Relaxed structures: Ibam SiS2(010) on Cmcm Sr3Sn2O7(100)

1 cell of SiS2(010) on 1 of Sr3Sn2O7(100), with [001] along [001]; the film is strained by +3.8% and +3.3% in the plane and −5.0% along its normal. The learned potential PET-MAD placed the film on the substrate, for up to three pairs of terminations. DFT then relaxed up to 6 Å on each side of the interface, with the rest of the substrate held and the rest of the film rigid, and the same atoms of each slab alone.

The interface (28 O, 16 S, 8 Si, 8 Sn and 12 Sr atoms), relaxed in r2SCAN+rVV10:
72
Lattice="5.7091 0 0 0 5.7909 0 0 0 50.4" pbc="T T F"
O 1.438 1.78 6.583
O 4.27 4.007 6.583
Sr 4.271 1.554 6.803
Sr 1.43 4.234 6.804
O 5.701 0.005 8.327
O 2.845 5.782 8.34
Sn 1.426 1.437 8.581
Sn 4.282 4.35 8.582
O 0.005 2.9 8.891
O 2.86 2.887 8.899
O 1.421 1.052 10.601
Sr 4.281 1.466 10.612
Sr 1.431 4.325 10.61
O 4.282 4.738 10.6
O 0 2.896 12.322
O 2.854 2.896 12.322
Sn 1.427 1.442 12.617
Sn 4.282 4.349 12.617
O 0 0 12.859
O 2.854 0 12.859
Sr 4.282 1.51 14.432
Sr 1.427 4.281 14.432
O 1.427 1.758 14.644
O 4.282 4.033 14.644
O 4.282 1.137 16.816
O 1.427 4.654 16.816
Sr 1.427 1.386 17.027
Sr 4.282 4.405 17.027
O 0 2.896 18.6
O 2.854 2.896 18.6
Sn 4.282 1.453 18.842
Sn 1.427 4.338 18.842
O 0 0 19.138
O 2.854 0 19.138
Sr 1.488 1.442 20.848
Sr 4.342 4.349 20.848
O 4.22 1.82 20.864
O 1.365 3.972 20.864
O 0.176 0.212 22.615
O 3.03 5.579 22.615
Sn 4.237 1.459 22.891
Sn 1.383 4.332 22.891
O 2.582 2.658 23.089
O 5.436 3.133 23.089
Sr 1.233 1.338 24.696
Sr 4.088 4.453 24.696
O 4.346 1.142 24.9
O 1.492 4.649 24.9
S 1.396 1.693 27.937
S 4.25 4.088 27.938
Si 2.823 2.891 29.005
Si 5.677 2.889 29.005
S 4.249 1.722 30.1
S 1.394 4.058 30.101
S 1.394 1.175 32.467
S 4.25 4.604 32.467
Si 2.824 5.788 33.55
Si 5.678 5.783 33.55
S 4.253 1.177 34.63
S 1.398 4.608 34.636
S 1.396 1.709 36.978
S 4.249 4.07 36.978
Si 2.823 2.888 38.061
Si 5.679 2.892 38.061
S 4.253 1.713 39.147
S 1.399 4.073 39.141
S 1.397 1.156 41.573
S 4.253 4.629 41.571
Si 2.824 5.788 42.681
Si 5.678 5.787 42.681
S 4.252 1.14 43.805
S 1.398 4.644 43.805

The strained slab of Ibam SiS2(010) alone (16 S and 8 Si atoms), relaxed in r2SCAN+rVV10:
24
Lattice="5.7091 0 0 0 5.7909 0 0 0 30.24" pbc="T T F"
S 1.394 1.743 7.121
S 4.25 4.032 7.123
Si 2.821 2.888 8.244
Si 5.675 2.886 8.245
S 4.249 1.727 9.352
S 1.394 4.046 9.353
S 1.391 1.171 11.781
S 4.247 4.601 11.781
Si 2.821 5.784 12.865
Si 5.675 5.78 12.865
S 4.25 1.174 13.944
S 1.395 4.605 13.95
S 1.393 1.705 16.292
S 4.246 4.067 16.292
Si 2.82 2.885 17.376
Si 5.676 2.889 17.376
S 4.249 1.709 18.461
S 1.395 4.069 18.455
S 1.394 1.153 20.887
S 4.25 4.625 20.886
Si 2.821 5.785 21.995
Si 5.675 5.784 21.996
S 4.248 1.137 23.119
S 1.395 4.641 23.119
